Relaxed structures from a DFT study of interstitial H in amorphous InGaZnO4 of low density (5.24 g/cm³)

They can include metastable forms and reference structures, such as a clean host or a free molecule. Learned potentials proposed many of the starting structures, and made any amorphous part.

A periodic cell (Ga24HIn24O96Zn24, charge -1), relaxed in r2SCAN:
169
Lattice="13.1051 0 0 0 13.1051 0 0 0 13.1051" pbc="T T T"
Zn 5.078 1.75 0.047
Zn 10.706 4.596 0.146
O 5.646 12.654 0.107
O 5.23 4.117 0.244
O 1.376 5.453 0.225
Ga 9.623 7.7 0.154
O 0.256 10.491 0.166
O 11.378 8.179 0.325
O 9.293 5.933 0.54
In 2.524 7.152 0.588
Zn 7.523 10.2 0.567
O 3.272 1.296 0.693
Zn 12.458 12.111 0.667
O 5.626 9.665 0.771
O 2.804 11.291 0.828
Ga 4.62 11.21 0.861
O 10.766 12.978 1.015
O 6.61 6.678 1.231
O 8.704 8.845 1.25
O 7.992 11.898 1.416
O 6.426 1.994 1.466
Ga 0.526 4.415 1.535
O 10.316 3.258 1.581
O 12.023 5.475 1.729
In 1.616 0.818 1.802
O 1.188 8.243 1.817
O 0.497 2.595 1.92
Ga 5.675 3.683 1.946
Zn 5.484 8.085 1.872
Zn 1.364 10.243 1.907
Ga 8.102 5.973 1.971
In 12.431 7.512 2.05
O 3.766 7.101 2.28
Ga 9.501 12.622 2.294
In 6.447 0.014 2.357
In 8.513 2.641 2.376
O 0.391 12.124 2.438
Zn 11.81 2.179 2.474
O 7.315 4.356 2.535
Zn 9.831 9.344 2.66
O 4.835 11.743 2.698
O 8.362 0.76 3.134
O 1.314 5.107 3.143
O 4.376 3.858 3.19
In 10.751 4.812 3.35
Zn 3.242 5.427 3.355
O 9.222 6.318 3.359
O 11.351 8.533 3.459
O 10.128 11.247 3.454
O 2.597 0.846 3.628
O 11.087 0.831 3.605
O 2.425 10.041 3.56
O 5.571 8.694 3.849
In 3.397 8.333 3.991
In 12.177 12.232 4.039
O 5.657 1.043 4.12
Zn 5.739 10.602 4.093
O 9.333 3.429 4.183
O 12.134 3.411 4.153
In 3.059 11.921 4.161
O 8.662 8.963 4.416
O 7.264 11.723 4.354
In 4.154 2.348 4.633
Ga 0.562 4.301 4.651
Ga 8.793 10.811 4.748
O 11.749 6.021 4.85
Zn 7.028 7.895 4.903
Zn 7.955 4.521 4.962
O 3.393 6.562 4.983
In 10.228 7.492 4.993
Zn 10.506 2.004 5.093
O 2.077 3.18 5.1
Ga 1.514 1.207 5.171
O 1.17 12.303 5.183
In 7.279 0.624 5.352
O 6.726 5.987 5.369
O 4.333 10.941 5.488
H 0.051 1.521 5.561
Zn 4.85 5.813 5.942
O 7.215 2.767 5.993
O 11.718 12.089 6.026
O 3.151 0.975 6.097
O 9.189 0.82 6.151
O 4.366 3.852 6.249
O 9.351 5.814 6.172
O 0.467 4.623 6.518
O 9.064 11.001 6.517
In 11.302 4.918 6.591
O 10.626 3.013 6.805
Ga 2.495 3.9 6.829
Ga 0.261 12.107 6.796
O 7.399 8.325 6.912
O 10.458 8.539 6.923
O 6.238 12.756 6.985
Ga 4.865 11.524 7.101
Zn 10.125 12.541 7.148
Zn 5.883 3.304 7.314
In 7.723 6.209 7.411
Ga 8.846 9.406 7.391
In 8.76 2.543 7.512
O 2.682 5.449 7.782
O 5.426 6.529 7.803
O 0.396 10.596 7.79
Ga 2.752 0.832 7.873
In 12.163 9.1 7.965
O 1.063 0.047 8.122
Zn 0.681 5.83 8.098
Zn 5.689 8.402 8.099
O 7.428 4.252 8.235
O 0.547 7.719 8.24
O 2.271 2.618 8.256
O 5.255 10.211 8.319
O 3.879 12.556 8.358
Ga 6.162 0.439 8.633
O 5.115 1.974 8.567
O 11.502 5.624 8.552
O 7.853 1.101 8.797
Ga 4.021 5.901 8.919
O 10.888 12.784 8.857
O 8.377 10.039 9.037
O 12.34 2.667 9.179
O 8.661 6.74 9.26
Zn 0.976 11.635 9.407
Ga 0.981 3.078 9.503
Ga 11.219 1.262 9.575
O 9.743 2.587 9.671
Zn 11.059 4.069 9.686
O 3.449 7.481 9.691
O 11.125 9.019 9.817
Zn 6.611 10.451 9.79
O 4.862 4.606 9.921
O 0.963 4.88 9.879
In 10.716 6.949 10.012
Zn 6.993 4.685 10.063
In 1.46 8.039 10.075
Zn 4.116 11.819 10.128
Ga 5.076 2.815 10.225
O 6.25 8.466 10.191
O 6.071 12.433 10.166
Ga 8.247 1.799 10.461
O 0.738 10.027 10.496
Ga 7.679 7.427 10.654
In 9.499 10.216 10.692
O 2.267 12.326 10.784
O 6.861 2.904 10.896
O 1.183 2.268 11.131
O 12.846 7.35 11.119
O 4.368 1.62 11.345
O 10.963 5.248 11.287
In 4.448 8.44 11.323
O 11.394 1.107 11.425
O 7.009 5.944 11.494
O 9.171 8.14 11.511
O 4.192 10.472 11.457
O 8.405 0.477 11.739
In 0.049 5.348 11.678
O 7.627 10.741 11.706
In 2.495 0.91 11.937
In 12.253 9.365 11.878
O 10.848 11.036 11.927
Ga 6.934 12.449 11.896
O 2.329 8.466 12.056
In 2.082 10.607 12.105
Ga 12.792 1.955 12.242
Zn 10.202 12.899 12.266
O 4.408 6.898 12.651
O 12.492 3.666 12.84
Ga 5.803 5.768 12.887
O 0.537 0.513 13.079

A periodic cell (Ga24HIn24O96Zn24, charge -1), relaxed in HSE06:
169
Lattice="13.1051 0 0 0 13.1051 0 0 0 13.1051" pbc="T T T"
Zn 5.053 1.601 0.059
Zn 10.711 4.607 0.147
O 0.266 10.498 0.145
O 5.639 12.627 0.072
O 5.205 4.165 0.244
O 1.376 5.469 0.228
Ga 9.627 7.714 0.153
O 11.382 8.188 0.306
O 9.309 5.952 0.546
In 2.528 7.162 0.583
Zn 7.52 10.203 0.568
O 3.236 1.217 0.684
Zn 12.478 12.116 0.672
O 5.637 9.686 0.804
O 2.826 11.214 0.816
Ga 4.632 11.214 0.891
O 10.75 12.92 1.002
O 6.629 6.695 1.245
O 8.73 8.872 1.238
O 7.955 11.902 1.435
O 6.374 1.96 1.458
O 10.32 3.275 1.585
Ga 0.541 4.448 1.554
O 12.036 5.494 1.747
In 1.591 0.85 1.817
O 1.176 8.24 1.794
O 0.505 2.628 1.92
Ga 5.662 3.657 1.908
Zn 5.481 8.089 1.872
Zn 1.384 10.228 1.896
Ga 8.108 5.954 1.964
In 12.423 7.532 2.027
O 3.754 7.119 2.281
Ga 9.48 12.609 2.271
In 6.457 0.028 2.401
In 8.535 2.654 2.387
O 0.396 12.143 2.446
Zn 11.817 2.229 2.494
O 7.319 4.325 2.457
Zn 9.828 9.355 2.673
O 4.832 11.779 2.709
O 8.38 0.777 3.105
O 4.389 3.847 3.184
O 1.331 5.11 3.163
In 10.76 4.839 3.36
Zn 3.261 5.43 3.355
O 9.204 6.304 3.367
O 11.34 8.512 3.445
O 10.117 11.263 3.453
O 2.599 0.838 3.627
O 11.106 0.861 3.602
O 2.433 10.027 3.572
O 5.57 8.713 3.864
In 3.414 8.332 3.996
In 12.17 12.267 4.023
O 5.686 1.071 4.147
Zn 5.73 10.626 4.103
O 12.14 3.447 4.154
O 9.341 3.451 4.175
In 3.038 11.91 4.16
O 8.666 8.975 4.424
O 7.268 11.744 4.369
In 4.162 2.352 4.629
Ga 0.575 4.306 4.665
Ga 8.794 10.824 4.751
O 11.722 6.037 4.868
Zn 7.027 7.895 4.909
Zn 7.995 4.538 5.009
O 3.419 6.572 4.98
In 10.22 7.498 4.993
Zn 10.491 2.017 5.095
O 2.083 3.186 5.115
Ga 1.525 1.201 5.167
O 1.18 12.302 5.187
In 7.277 0.633 5.389
O 6.732 5.989 5.386
H 0.053 1.521 5.524
O 4.327 10.98 5.489
O 7.24 2.77 6.024
Zn 4.856 5.802 5.954
O 11.725 12.098 5.995
O 3.15 0.996 6.1
O 9.186 0.827 6.154
O 9.343 5.823 6.183
O 4.385 3.83 6.25
O 0.441 4.632 6.515
O 9.07 10.998 6.515
In 11.299 4.93 6.595
O 10.606 3.039 6.802
Ga 2.529 3.862 6.837
Ga 0.253 12.084 6.781
O 7.411 8.318 6.918
O 10.464 8.548 6.908
O 6.234 12.766 7
Ga 4.86 11.536 7.107
Zn 10.137 12.542 7.135
Zn 5.897 3.3 7.339
In 7.727 6.211 7.425
Ga 8.853 9.406 7.387
In 8.767 2.545 7.53
O 2.695 5.413 7.777
O 5.422 6.523 7.813
O 0.353 10.584 7.785
Ga 2.727 0.812 7.863
In 12.164 9.062 7.964
O 1.054 0.02 8.105
Zn 0.708 5.824 8.081
Zn 5.704 8.399 8.091
O 0.558 7.711 8.241
O 2.259 2.596 8.259
O 7.438 4.266 8.252
O 5.265 10.21 8.294
O 3.863 12.556 8.353
O 11.479 5.631 8.547
Ga 6.175 0.445 8.644
O 5.136 1.975 8.596
O 7.862 1.107 8.804
O 10.905 12.809 8.837
Ga 4.022 5.883 8.92
O 8.388 10.037 9.032
O 12.339 2.669 9.178
O 8.658 6.747 9.265
Zn 0.956 11.62 9.403
Ga 0.975 3.079 9.503
Ga 11.217 1.271 9.576
O 9.742 2.59 9.68
Zn 11.063 4.073 9.683
O 3.426 7.445 9.695
O 11.123 8.983 9.806
Zn 6.613 10.445 9.773
O 4.852 4.586 9.92
O 0.954 4.875 9.88
In 10.706 6.935 10.012
Zn 6.971 4.673 10.083
In 1.451 8.03 10.077
Zn 4.107 11.838 10.129
O 6.246 8.459 10.182
O 6.072 12.426 10.158
Ga 5.071 2.802 10.258
Ga 8.25 1.798 10.469
O 0.742 10.01 10.492
Ga 7.671 7.423 10.654
In 9.496 10.175 10.688
O 2.25 12.317 10.796
O 6.859 2.89 10.907
O 1.167 2.264 11.126
O 12.857 7.348 11.126
O 10.975 5.257 11.282
In 4.433 8.422 11.286
O 11.39 1.114 11.422
O 4.331 1.61 11.353
O 4.17 10.436 11.395
O 6.992 5.955 11.497
O 9.158 8.134 11.512
O 8.404 0.465 11.73
In 0.057 5.355 11.677
O 7.64 10.733 11.701
In 2.456 0.904 11.931
In 12.264 9.367 11.869
O 10.856 11.02 11.871
Ga 6.943 12.431 11.88
O 2.324 8.447 12.043
In 2.097 10.582 12.091
Ga 12.777 1.972 12.239
Zn 10.213 12.88 12.245
O 4.431 6.956 12.68
O 12.492 3.682 12.827
Ga 5.805 5.798 12.909
O 0.514 0.546 13.096

A periodic cell (Ga24HIn24O96Zn24, charge +1), relaxed in r2SCAN:
169
Lattice="13.1051 0 0 0 13.1051 0 0 0 13.1051" pbc="T T T"
Zn 10.703 4.541 0.122
Ga 9.707 7.649 0.114
O 5.686 12.637 0.08
Zn 4.988 1.864 0.175
O 0.253 10.451 0.212
O 5.196 4.046 0.337
O 1.327 5.41 0.271
O 11.436 8.174 0.327
O 9.341 5.888 0.482
Zn 7.527 10.094 0.518
In 2.536 7.096 0.603
O 5.636 9.456 0.586
Ga 4.651 11.069 0.584
Zn 12.415 12.066 0.638
O 3.189 1.32 0.784
O 2.837 11.315 0.852
O 10.795 0.079 1.001
O 6.61 6.601 1.16
O 8.718 8.741 1.215
O 8.077 11.844 1.248
O 6.37 1.981 1.612
Ga 0.54 4.375 1.62
O 10.223 3.276 1.677
O 12.049 5.454 1.716
In 1.499 0.788 1.831
O 0.337 2.557 1.896
Ga 8.133 5.951 1.862
Zn 5.5 7.992 1.875
In 12.527 7.507 2.028
O 1.308 8.255 1.969
Zn 1.413 10.323 1.987
Zn 11.621 1.9 2.119
Ga 5.663 3.701 2.056
Ga 9.495 12.595 2.218
In 6.465 12.993 2.204
O 3.787 7.013 2.279
In 8.44 2.581 2.478
O 5.038 11.464 2.486
O 0.27 12.079 2.452
O 7.341 4.365 2.558
Zn 9.88 9.28 2.578
O 8.301 0.666 3.08
O 1.337 5.099 3.183
In 10.826 4.752 3.309
O 9.213 6.218 3.331
O 10.126 11.197 3.335
O 4.461 3.807 3.4
O 11.387 8.496 3.419
Zn 3.281 5.385 3.45
O 11.055 0.833 3.61
O 2.506 10.243 3.623
O 2.318 0.569 3.703
O 5.548 8.575 3.806
In 3.272 8.373 3.883
Zn 5.833 10.422 4.044
In 3.604 12.082 3.958
O 5.343 0.567 4.082
In 12.099 12.2 4.053
O 12.178 3.423 4.247
O 7.311 11.584 4.218
O 9.175 3.552 4.301
O 8.716 8.883 4.387
Zn 8.081 5.124 4.646
Ga 0.514 4.47 4.734
Ga 8.852 10.721 4.666
O 11.785 5.987 4.822
In 4.667 2.37 4.956
O 3.32 6.638 4.981
In 10.352 7.558 5.025
Zn 7.006 8.001 4.978
H 9.615 3.21 5.127
Ga 1.679 1.421 5.209
Zn 11.45 1.872 5.242
O 1.958 3.249 5.199
In 7.118 0.305 5.341
O 6.664 6.101 5.409
O 4.456 10.897 5.463
O 0.042 0.761 5.657
O 11.648 11.713 5.948
O 9.01 0.791 6.036
O 6.633 2.334 5.98
Zn 4.77 5.953 5.996
O 3.257 1.052 6.134
O 9.377 5.944 6.149
O 4.33 3.987 6.353
O 8.932 10.978 6.447
O 10.463 3.041 6.519
O 0.414 4.739 6.599
In 11.284 4.948 6.621
Ga 2.475 4.008 6.887
Zn 10.02 12.511 6.855
O 7.4 8.359 6.97
O 10.519 8.61 6.963
O 6.22 12.552 7.065
Ga 4.779 11.401 7.161
Ga 12.841 12.638 7.169
In 8.608 2.429 7.296
In 7.702 6.224 7.395
Ga 8.87 9.421 7.411
Zn 5.75 3.338 7.501
O 2.659 5.582 7.813
O 5.449 6.528 7.849
O 0.271 10.96 7.844
Ga 2.833 0.9 7.936
In 12.233 9.308 7.977
O 7.468 4.163 8.057
O 11.287 0.064 8.188
Zn 0.653 5.954 8.162
Zn 5.661 8.379 8.218
O 1.105 0.278 8.289
O 2.343 2.724 8.28
O 0.559 7.859 8.273
O 3.748 12.432 8.363
O 11.492 5.669 8.543
O 5.178 10.163 8.46
Ga 6.197 0.372 8.622
O 5.029 1.827 8.626
O 7.885 1.048 8.739
Ga 4.022 5.924 8.968
O 8.455 10.126 9.044
O 12.377 2.848 9.085
O 8.626 6.629 9.275
Ga 11.312 1.398 9.394
Zn 1.201 11.704 9.373
Ga 1.03 3.151 9.505
O 9.783 2.582 9.554
Zn 11.027 4.134 9.726
O 4.941 4.499 9.719
O 3.543 7.516 9.777
O 11.16 9.073 9.848
Zn 6.667 10.437 9.789
Zn 7.061 4.635 9.948
O 1.005 4.949 9.921
In 10.732 7.011 9.964
In 1.544 8.06 10.109
Zn 4.17 11.809 10.182
O 6.094 12.425 10.18
Ga 5.092 2.748 10.258
O 6.3 8.459 10.278
Ga 8.307 1.785 10.378
O 0.828 10.053 10.489
Ga 7.672 7.333 10.69
O 6.909 2.876 10.802
In 9.494 10.15 10.778
O 2.355 12.33 10.859
O 1.19 2.257 11.096
O 12.917 7.372 11.136
O 11.466 0.973 11.188
O 10.956 5.334 11.268
O 4.362 1.677 11.463
O 6.983 5.825 11.46
O 9.192 8.079 11.487
In 4.537 8.469 11.491
O 4.267 10.537 11.645
O 8.466 0.479 11.673
In 0.028 5.351 11.7
O 7.637 10.725 11.694
In 12.31 9.367 11.847
Ga 6.995 12.458 11.895
In 2.49 0.926 11.992
O 10.862 11.049 11.976
Ga 12.771 1.894 12.118
O 2.393 8.495 12.137
In 2.063 10.624 12.156
Zn 10.243 12.921 12.214
O 4.35 6.741 12.581
O 12.347 3.576 12.703
Ga 5.773 5.669 12.855
O 0.479 0.49 13.058

A periodic cell (Ga24HIn24O96Zn24, charge +1), relaxed in HSE06:
169
Lattice="13.1051 0 0 0 13.1051 0 0 0 13.1051" pbc="T T T"
O 5.668 12.616 0.049
Zn 10.722 4.537 0.135
Ga 9.681 7.642 0.102
Zn 4.954 1.901 0.168
O 0.242 10.465 0.173
O 1.359 5.441 0.274
O 11.393 8.202 0.303
O 5.168 4.047 0.373
O 9.346 5.883 0.485
Zn 7.478 10.041 0.478
In 2.527 7.143 0.608
O 5.594 9.445 0.585
Ga 4.64 11.069 0.569
Zn 12.437 12.075 0.662
O 3.19 1.264 0.768
O 2.832 11.277 0.837
O 10.743 12.996 0.942
O 6.579 6.549 1.209
O 8.686 8.718 1.198
O 7.966 11.783 1.228
O 6.342 1.961 1.596
O 10.286 3.335 1.736
Ga 0.615 4.473 1.669
O 12.094 5.504 1.735
In 1.512 0.814 1.833
Ga 8.127 5.912 1.847
O 0.477 2.652 1.893
Zn 5.485 7.983 1.873
O 1.266 8.285 1.912
In 12.497 7.57 1.982
Zn 1.424 10.324 1.983
Ga 5.699 3.672 2.068
Ga 9.422 12.501 2.098
In 6.433 13.019 2.178
O 3.752 7.065 2.3
Zn 11.8 2.187 2.414
In 8.545 2.561 2.525
O 7.395 4.3 2.527
O 5.013 11.498 2.48
O 0.294 12.097 2.466
Zn 9.825 9.257 2.582
O 8.326 0.64 2.977
In 10.824 4.855 3.311
O 1.367 5.152 3.251
O 9.181 6.241 3.318
O 10.097 11.205 3.307
O 4.506 3.826 3.421
O 11.353 8.49 3.398
Zn 3.318 5.422 3.471
O 11.114 0.927 3.637
O 2.516 10.234 3.635
O 2.324 0.587 3.708
O 5.565 8.605 3.807
In 3.326 8.404 3.929
In 3.58 12.081 3.945
Zn 5.825 10.461 4.019
In 12.042 12.238 3.983
O 5.358 0.574 4.086
O 12.191 3.464 4.188
O 7.317 11.6 4.225
O 9.209 3.584 4.317
O 8.717 8.901 4.396
Zn 8.099 5.141 4.648
Ga 8.855 10.741 4.66
Ga 0.512 4.508 4.771
O 11.746 6.018 4.837
In 4.713 2.37 4.947
O 3.365 6.678 5.005
In 10.354 7.598 5.039
Zn 7.011 7.996 4.972
H 9.651 3.257 5.148
Ga 1.695 1.445 5.214
Zn 11.505 1.911 5.309
O 1.935 3.28 5.257
In 7.104 0.288 5.355
O 6.669 6.099 5.408
O 4.451 10.934 5.454
O 0.068 0.819 5.699
O 11.648 11.775 5.882
O 8.99 0.791 6.021
O 6.647 2.318 5.972
Zn 4.785 5.941 6.012
O 3.267 1.095 6.14
O 9.363 5.985 6.15
O 4.374 3.964 6.353
O 8.952 10.975 6.439
O 10.45 3.075 6.515
O 0.305 4.769 6.603
In 11.243 4.99 6.641
Zn 10.024 12.523 6.835
Ga 2.562 3.937 6.918
O 7.407 8.343 6.965
O 10.525 8.621 6.952
O 6.233 12.538 7.074
Ga 12.826 12.625 7.143
Ga 4.784 11.403 7.157
In 8.614 2.415 7.283
In 7.689 6.211 7.389
Ga 8.868 9.418 7.389
Zn 5.786 3.311 7.51
O 2.67 5.519 7.812
O 0.177 10.936 7.847
Ga 2.81 0.862 7.923
O 5.446 6.521 7.852
O 7.496 4.149 8.041
In 12.235 9.239 8.01
Zn 0.679 5.927 8.15
O 11.287 0.085 8.163
Zn 5.678 8.374 8.206
O 1.108 0.213 8.264
O 2.345 2.681 8.306
O 0.58 7.829 8.288
O 5.175 10.151 8.433
O 3.765 12.437 8.355
Ga 6.218 0.362 8.626
O 5.075 1.824 8.636
O 11.417 5.66 8.565
O 7.901 1.048 8.731
Ga 4.027 5.906 8.969
O 8.436 10.089 9.023
O 12.388 2.831 9.094
O 8.544 6.562 9.303
Ga 11.324 1.385 9.399
Zn 1.151 11.671 9.369
Ga 1.032 3.143 9.523
O 9.799 2.561 9.582
Zn 11.046 4.112 9.75
O 4.96 4.488 9.706
O 3.523 7.471 9.794
O 11.137 8.973 9.839
Zn 6.65 10.43 9.779
O 0.992 4.937 9.927
Zn 7.086 4.628 9.954
In 10.638 6.96 9.975
In 1.544 8.039 10.128
Zn 4.16 11.825 10.187
O 6.096 12.416 10.173
Ga 5.114 2.743 10.257
O 6.266 8.448 10.276
Ga 8.318 1.764 10.379
O 0.827 10.027 10.474
Ga 7.61 7.311 10.707
In 9.471 10.092 10.74
O 6.929 2.866 10.798
O 2.336 12.324 10.858
O 1.186 2.242 11.103
O 11.494 0.951 11.183
O 12.978 7.375 11.206
O 10.968 5.342 11.279
O 4.329 1.714 11.456
O 6.943 5.811 11.491
O 9.142 8.046 11.477
In 4.513 8.467 11.482
O 4.258 10.529 11.623
O 8.466 0.443 11.652
In 0.042 5.356 11.712
O 7.632 10.698 11.667
In 12.305 9.361 11.827
O 10.868 11.005 11.836
Ga 6.997 12.429 11.894
In 2.48 0.917 11.985
Ga 12.766 1.898 12.131
O 2.411 8.511 12.13
In 2.054 10.62 12.142
Zn 10.264 12.866 12.157
O 4.348 6.772 12.618
O 12.345 3.585 12.671
Ga 5.737 5.662 12.881
O 0.478 0.523 13.092

A periodic cell (Ga24HIn24O96Zn24, charge +1), relaxed in r2SCAN:
169
Lattice="13.1051 0 0 0 13.1051 0 0 0 13.1051" pbc="T T T"
Zn 10.695 4.553 0.112
O 5.696 12.632 0.071
Zn 4.97 1.93 0.162
Ga 9.705 7.663 0.154
O 0.272 10.46 0.23
O 5.168 4.082 0.34
O 1.313 5.433 0.314
O 11.45 8.162 0.338
O 9.336 5.911 0.544
In 2.545 7.112 0.615
O 5.663 9.472 0.594
Zn 7.558 10.126 0.551
Ga 4.67 11.069 0.586
Zn 12.438 12.068 0.653
O 3.161 1.397 0.771
O 2.856 11.331 0.849
O 10.787 0.045 0.959
O 6.624 6.643 1.163
O 8.752 8.778 1.254
O 8.11 11.877 1.267
O 10.185 3.219 1.54
O 6.342 2.009 1.6
Ga 0.478 4.327 1.582
O 12.002 5.406 1.739
In 1.51 0.797 1.844
Zn 11.487 1.745 1.825
Ga 8.116 5.979 1.919
Zn 5.497 8.015 1.878
In 12.54 7.452 2.02
O 1.297 8.254 1.962
Zn 1.418 10.325 1.992
O 0.223 2.51 2.083
Ga 5.621 3.731 2.063
In 6.475 13.01 2.176
O 3.788 7.016 2.295
Ga 9.518 12.615 2.291
In 8.39 2.617 2.43
O 5.069 11.464 2.488
O 0.291 12.138 2.469
O 7.287 4.399 2.566
Zn 9.934 9.291 2.624
O 8.268 0.698 3.09
O 1.27 5.068 3.184
In 10.759 4.662 3.284
O 4.414 3.808 3.4
O 9.199 6.189 3.397
O 11.398 8.384 3.445
O 10.157 11.188 3.359
O 10.953 0.827 3.491
Zn 3.216 5.38 3.455
H 12.705 2.775 3.552
O 2.53 10.24 3.609
O 2.471 0.664 3.656
O 5.578 8.568 3.821
In 3.313 8.379 3.907
In 3.624 12.081 3.939
Zn 5.878 10.421 4.049
O 5.383 0.572 4.073
In 12.178 12.357 4.132
O 9.264 3.432 4.214
O 7.36 11.568 4.236
O 12.228 3.287 4.261
O 8.756 8.867 4.419
Zn 8.141 4.943 4.706
Ga 8.905 10.708 4.702
Ga 0.445 4.58 4.795
O 11.8 5.788 4.821
In 4.688 2.362 4.937
Zn 7.058 7.94 4.95
Zn 10.44 1.957 5.011
O 3.33 6.63 4.987
In 10.354 7.465 5.025
Ga 1.737 1.416 5.188
O 1.889 3.264 5.224
In 7.141 0.306 5.308
O 6.728 6.035 5.399
O 4.479 10.906 5.449
O 0.256 0.471 5.551
O 9.056 0.802 6
O 6.672 2.348 5.978
Zn 4.817 5.932 5.952
O 11.597 11.717 5.96
O 3.306 1.09 6.144
O 9.408 5.892 6.184
O 4.339 3.981 6.328
O 8.923 10.98 6.488
O 10.502 2.967 6.739
O 0.365 4.74 6.656
In 11.25 4.864 6.716
Ga 2.491 3.987 6.879
O 10.526 8.576 6.949
Zn 10.025 12.502 6.912
O 7.414 8.333 6.96
O 6.248 12.57 7.047
Ga 4.807 11.414 7.146
Ga 12.855 12.62 7.145
In 8.574 2.489 7.28
In 7.714 6.22 7.404
Ga 8.883 9.396 7.409
Zn 5.735 3.345 7.5
O 2.651 5.563 7.799
O 5.442 6.531 7.822
O 0.268 10.947 7.848
Ga 2.825 0.887 7.928
In 12.223 9.3 7.97
O 7.437 4.183 8.077
O 11.308 0.049 8.215
Zn 0.655 5.956 8.184
Zn 5.675 8.38 8.19
O 1.101 0.28 8.3
O 2.364 2.719 8.285
O 0.56 7.861 8.275
O 3.769 12.436 8.348
O 5.201 10.166 8.437
Ga 6.223 0.38 8.611
O 5.056 1.832 8.622
O 11.495 5.67 8.609
O 7.911 1.071 8.716
Ga 4.017 5.928 8.943
O 8.461 10.078 9.052
O 12.396 2.873 9.161
O 8.64 6.618 9.294
Ga 11.311 1.422 9.369
Zn 1.17 11.709 9.383
Ga 1.061 3.168 9.507
O 9.793 2.598 9.626
O 4.932 4.505 9.715
Zn 11.013 4.135 9.77
O 3.534 7.512 9.766
Zn 6.677 10.428 9.783
O 1.049 4.964 9.944
O 11.167 9.069 9.855
Zn 7.046 4.645 9.967
In 10.745 7.01 10.019
In 1.538 8.067 10.108
Ga 5.092 2.752 10.249
Zn 4.178 11.803 10.163
O 6.111 12.42 10.162
O 6.303 8.451 10.266
Ga 8.307 1.792 10.379
O 0.823 10.059 10.506
Ga 7.681 7.338 10.696
O 6.905 2.877 10.807
In 9.502 10.138 10.783
O 2.361 12.326 10.854
O 1.231 2.266 11.093
O 12.91 7.37 11.141
O 11.483 0.986 11.18
O 10.988 5.307 11.339
O 4.373 1.672 11.455
O 6.986 5.835 11.475
O 9.204 8.067 11.511
In 4.535 8.465 11.465
O 4.274 10.531 11.629
O 8.47 0.469 11.654
In 0.062 5.354 11.714
O 7.649 10.721 11.701
In 12.318 9.371 11.866
Ga 7 12.453 11.882
In 2.506 0.915 11.99
O 10.876 11.042 11.971
Ga 12.797 1.908 12.074
O 2.39 8.494 12.133
In 2.08 10.624 12.158
Zn 10.252 12.909 12.169
O 4.357 6.766 12.596
O 12.464 3.569 12.814
Ga 5.784 5.698 12.873
O 0.474 0.528 13.078
